Crystal record: TiW2Pt (Ama2)

This crystal was built from TiNb2Pt (Ama2; itself a constructed crystal) by replacing Nb by W.

How was it computed?
r2SCAN: meta-GGA DFT (our DFT code), gave the structure
HSE06: hybrid DFT (our DFT code), relaxed for itself
PBEsol: plane-wave DFT (our DFT code), relaxed for itself

Computing times, on virtual CPUs of a shared AMD EPYC server
Method | k-points | One run
r2SCAN (our DFT code) | 8×8×8 | 2.1 min on 1 CPU
PBEsol (our DFT code) | 8×8×8 | 74 s on 1 CPU
mBEEF (VASP) | 8×8×8 | not given
r2SCAN+SOC (our DFT code) | 8×8×8 | 2.4 min on 2 CPUs
HSE06 (our DFT code) | 7×7×7 | 58 s on 8 CPUs
HISS (our DFT code) | 7×7×7 | 53 s on 8 CPUs
One run is the wall time to compute the 8-atom cell from scratch, at fixed geometry with those k-points, plus any analysis of its bands, orbitals and charges, which differs between methods.

HSE06 tends to make a metal's bands too wide and its moments too large, so a GGA is often nearer to measurement. The density of states is a broadened average over interpolated bands, and can be 20% or more from the value at the Fermi level itself.

What does the calculation predict?
Formation energy (eV/atom): r2SCAN gives −0.281, HSE06 gives −0.279, PBEsol gives −0.291
Volume per atom (Å³): r2SCAN gives 15.66, HSE06 gives 15.56, PBEsol gives 15.41
Bulk modulus (GPa): PBEsol gives 266
Density of states at E_F (states/eV per atom): r2SCAN gives 0.87, HSE06 gives 0.66, PBEsol gives 0.95
Shear modulus (GPa): PBEsol gives 117
Debye temperature from elasticity (K): PBEsol gives 357

It has no band gap in r2SCAN, and the states at the Fermi level are mainly W d and Ti d. It has none in HSE06 or HISS either.

What is known of its stability?
At 0 K, r2SCAN finds no imaginary vibration in a supercell of 64 atoms.

Where are the atoms?
data_TiW2Pt
_symmetry_space_group_name_H-M 'Ama2'
_symmetry_Int_Tables_number 40
_cell_length_a 5.025
_cell_length_b 7.121
_cell_length_c 7.002
_cell_angle_alpha 90
_cell_angle_beta 90
_cell_angle_gamma 90
loop_
_atom_site_label
_atom_site_fract_x
_atom_site_fract_y
_atom_site_fract_z
Ti1 0.25 0.1259 0.9977
W1 0 0 0.3856
W2 0.25 0.3838 0.2424
Pt1 0.75 0.2329 0.1253